Relaxed surfaces of Tm5Rh4Ge10 (P4/mbm)

Miller indices refer to the conventional cell with roughly a = 12.9 Å, c = 4.2 Å. A slab's termination, or an adsorbate's site, needn't be the most stable one. Unless it was free, the lattice is the bulk crystal's, which may come from another functional.

A (110) slab (20 Ge, 8 Rh and 10 Tm atoms), relaxed in RPBE:
38
Lattice="4.3023 0 0 0 18.5134 0 0 0 24.5567" pbc="T T F"
Ge 0 2.978 7.418
Tm 0 0.091 8.025
Ge 0 5.129 8.499
Ge 2.151 16.811 8.837
Ge 2.151 1.754 8.981
Tm 2.151 13.798 9.138
Ge 2.151 8.085 9.198
Ge 2.151 10.716 9.229
Rh 0 16.168 9.821
Rh 0 11.796 9.917
Rh 0 7.08 9.992
Rh 0 2.287 10.087
Tm 2.151 4.665 10.464
Ge 0 9.53 10.883
Ge 0 14.003 11.031
Ge 0 18.318 11.012
Tm 2.151 1.531 12.278
Ge 0 3.46 12.278
Ge 0 5.981 12.278
Tm 2.151 7.908 12.278
Tm 2.151 11.89 12.278
Tm 2.151 16.09 12.278
Ge 0 14.003 13.525
Ge 0 18.318 13.545
Ge 0 9.53 13.674
Tm 2.151 4.665 14.092
Rh 0 2.287 14.469
Rh 0 7.08 14.565
Rh 0 11.796 14.64
Rh 0 16.168 14.736
Ge 2.151 10.716 15.328
Ge 2.151 8.085 15.358
Tm 2.151 13.798 15.419
Ge 2.151 1.754 15.576
Ge 2.151 16.811 15.72
Ge 0 5.129 16.058
Tm 0 0.091 16.532
Ge 0 2.978 17.139

A (110) slab with H added as an adsorbate (40 Ge, 1 H, 16 Rh and 20 Tm atoms), relaxed in RPBE with the first 44 atoms held:
77
Lattice="8.6046 0 0 0 18.5134 0 0 0 24.5567" pbc="T T F"
Ge 0 2.978 6.168
Ge 4.302 2.978 6.168
Tm 0 0.091 6.775
Tm 4.302 0.091 6.775
Ge 0 5.129 7.249
Ge 4.302 5.129 7.249
Ge 2.151 16.811 7.587
Ge 6.453 16.811 7.587
Ge 2.151 1.754 7.731
Ge 6.453 1.754 7.731
Ge 2.151 8.085 7.948
Ge 6.453 8.085 7.948
Tm 2.151 13.798 7.888
Tm 6.453 13.798 7.888
Ge 2.151 10.716 7.979
Ge 6.453 10.716 7.979
Rh 0 16.168 8.571
Rh 4.302 16.168 8.571
Rh 0 7.08 8.742
Rh 4.302 7.08 8.742
Rh 0 11.796 8.667
Rh 4.302 11.796 8.667
Rh 0 2.287 8.837
Rh 4.302 2.287 8.837
Tm 2.151 4.665 9.214
Tm 6.453 4.665 9.214
Ge 0 9.53 9.633
Ge 4.302 9.53 9.633
Ge 0 14.003 9.781
Ge 4.302 14.003 9.781
Ge 0 18.318 9.762
Ge 4.302 18.318 9.762
Tm 2.151 1.531 11.028
Tm 6.453 1.531 11.028
Ge 0 3.46 11.028
Ge 4.302 3.46 11.028
Ge 0 5.981 11.028
Ge 4.302 5.981 11.028
Tm 2.151 7.908 11.028
Tm 6.453 7.908 11.028
Tm 2.151 11.89 11.028
Tm 6.453 11.89 11.028
Tm 2.151 16.09 11.028
Tm 6.453 16.09 11.028
Ge 0 13.966 12.243
Ge 4.302 13.993 12.295
Ge 0 18.308 12.283
Ge 4.302 18.313 12.288
Ge 4.302 9.518 12.419
Ge 0 9.588 12.405
Tm 2.147 4.665 12.843
Tm 6.457 4.665 12.843
Rh 0 2.286 13.216
Rh 4.302 2.291 13.221
Rh 0 7.112 13.301
Rh 4.302 7.059 13.311
Rh 4.302 11.79 13.41
Rh 0 11.799 13.549
Rh 0 16.143 13.456
Rh 4.302 16.161 13.48
Ge 2.161 8.056 14.107
Ge 6.443 8.056 14.107
Ge 2.208 10.66 14.099
Ge 6.397 10.66 14.099
Tm 2.103 13.778 14.186
Tm 6.501 13.778 14.186
Ge 2.152 1.749 14.32
Ge 6.452 1.749 14.32
Ge 2.148 16.802 14.45
Ge 6.457 16.802 14.45
Ge 4.302 5.112 14.81
Ge 0 5.168 14.809
H 0 12.79 14.957
Tm 0 0.083 15.265
Tm 4.302 0.08 15.275
Ge 0 2.999 15.861
Ge 4.302 2.964 15.891

A (110) slab with H added as an adsorbate (40 Ge, 1 H, 16 Rh and 20 Tm atoms), relaxed in RPBE with the first 44 atoms held:
77
Lattice="8.6046 0 0 0 18.5134 0 0 0 24.5567" pbc="T T F"
Ge 0 2.978 6.168
Ge 4.302 2.978 6.168
Tm 0 0.091 6.775
Tm 4.302 0.091 6.775
Ge 0 5.129 7.249
Ge 4.302 5.129 7.249
Ge 2.151 16.811 7.587
Ge 6.453 16.811 7.587
Ge 2.151 1.754 7.731
Ge 6.453 1.754 7.731
Ge 2.151 8.085 7.948
Ge 6.453 8.085 7.948
Tm 2.151 13.798 7.888
Tm 6.453 13.798 7.888
Ge 2.151 10.716 7.979
Ge 6.453 10.716 7.979
Rh 0 16.168 8.571
Rh 4.302 16.168 8.571
Rh 0 7.08 8.742
Rh 4.302 7.08 8.742
Rh 0 11.796 8.667
Rh 4.302 11.796 8.667
Rh 0 2.287 8.837
Rh 4.302 2.287 8.837
Tm 2.151 4.665 9.214
Tm 6.453 4.665 9.214
Ge 0 9.53 9.633
Ge 4.302 9.53 9.633
Ge 0 14.003 9.781
Ge 4.302 14.003 9.781
Ge 0 18.318 9.762
Ge 4.302 18.318 9.762
Tm 2.151 1.531 11.028
Tm 6.453 1.531 11.028
Ge 0 3.46 11.028
Ge 4.302 3.46 11.028
Ge 0 5.981 11.028
Ge 4.302 5.981 11.028
Tm 2.151 7.908 11.028
Tm 6.453 7.908 11.028
Tm 2.151 11.89 11.028
Tm 6.453 11.89 11.028
Tm 2.151 16.09 11.028
Tm 6.453 16.09 11.028
Ge 0 14.004 12.219
Ge 4.302 14.009 12.294
Ge 0 18.273 12.296
Ge 4.302 18.352 12.312
Ge 0 9.529 12.419
Ge 4.302 9.543 12.424
Tm 2.143 4.668 12.843
Tm 6.461 4.668 12.843
Rh 0 2.247 13.213
Rh 4.302 2.336 13.237
Rh 0 7.093 13.312
Rh 4.302 7.099 13.307
Rh 0 11.799 13.347
Rh 4.302 11.805 13.392
Rh 4.302 16.187 13.466
Rh 0 16.105 13.64
Ge 2.153 8.109 14.098
Ge 6.451 8.109 14.098
Ge 2.147 10.753 14.078
Ge 6.457 10.753 14.079
Tm 2.086 13.887 14.162
Tm 6.519 13.887 14.162
Ge 2.163 1.746 14.302
Ge 6.441 1.746 14.302
Ge 2.21 16.945 14.455
Ge 6.394 16.945 14.455
Ge 4.302 5.147 14.793
Ge 0 5.165 14.815
H 0 14.948 14.895
Tm 0 0.129 15.297
Tm 4.302 0.149 15.351
Ge 0 3.003 15.858
Ge 4.302 3.02 15.893

A (110) slab (40 Ge, 16 Rh and 20 Tm atoms), relaxed in RPBE with the first 44 atoms held:
76
Lattice="8.6046 0 0 0 18.5134 0 0 0 24.5567" pbc="T T F"
Ge 0 2.978 6.168
Ge 4.302 2.978 6.168
Tm 0 0.091 6.775
Tm 4.302 0.091 6.775
Ge 0 5.129 7.249
Ge 4.302 5.129 7.249
Ge 2.151 16.811 7.587
Ge 6.453 16.811 7.587
Ge 2.151 1.754 7.731
Ge 6.453 1.754 7.731
Ge 2.151 8.085 7.948
Ge 6.453 8.085 7.948
Tm 2.151 13.798 7.888
Tm 6.453 13.798 7.888
Ge 2.151 10.716 7.979
Ge 6.453 10.716 7.979
Rh 0 16.168 8.571
Rh 4.302 16.168 8.571
Rh 0 7.08 8.742
Rh 4.302 7.08 8.742
Rh 0 11.796 8.667
Rh 4.302 11.796 8.667
Rh 0 2.287 8.837
Rh 4.302 2.287 8.837
Tm 2.151 4.665 9.214
Tm 6.453 4.665 9.214
Ge 0 9.53 9.633
Ge 4.302 9.53 9.633
Ge 0 14.003 9.781
Ge 4.302 14.003 9.781
Ge 0 18.318 9.762
Ge 4.302 18.318 9.762
Tm 2.151 1.531 11.028
Tm 6.453 1.531 11.028
Ge 0 3.46 11.028
Ge 4.302 3.46 11.028
Ge 0 5.981 11.028
Ge 4.302 5.981 11.028
Tm 2.151 7.908 11.028
Tm 6.453 7.908 11.028
Tm 2.151 11.89 11.028
Tm 6.453 11.89 11.028
Tm 2.151 16.09 11.028
Tm 6.453 16.09 11.028
Ge 0 14.002 12.273
Ge 4.302 14 12.276
Ge 0 18.312 12.289
Ge 4.302 18.314 12.291
Ge 0 9.526 12.429
Ge 4.302 9.527 12.429
Tm 2.148 4.665 12.841
Tm 6.457 4.665 12.841
Rh 0 2.288 13.221
Rh 4.302 2.295 13.223
Rh 0 7.079 13.316
Rh 4.302 7.078 13.315
Rh 0 11.793 13.385
Rh 4.302 11.792 13.388
Rh 0 16.16 13.489
Rh 4.302 16.161 13.486
Ge 2.153 8.082 14.107
Ge 6.452 8.082 14.107
Ge 2.151 10.714 14.08
Ge 6.454 10.714 14.08
Tm 2.149 13.817 14.164
Tm 6.456 13.817 14.164
Ge 2.152 1.753 14.321
Ge 6.453 1.753 14.321
Ge 2.152 16.826 14.466
Ge 6.452 16.826 14.466
Ge 0 5.137 14.816
Ge 4.302 5.119 14.802
Tm 0 0.093 15.284
Tm 4.302 0.092 15.281
Ge 0 2.982 15.881
Ge 4.302 2.976 15.889
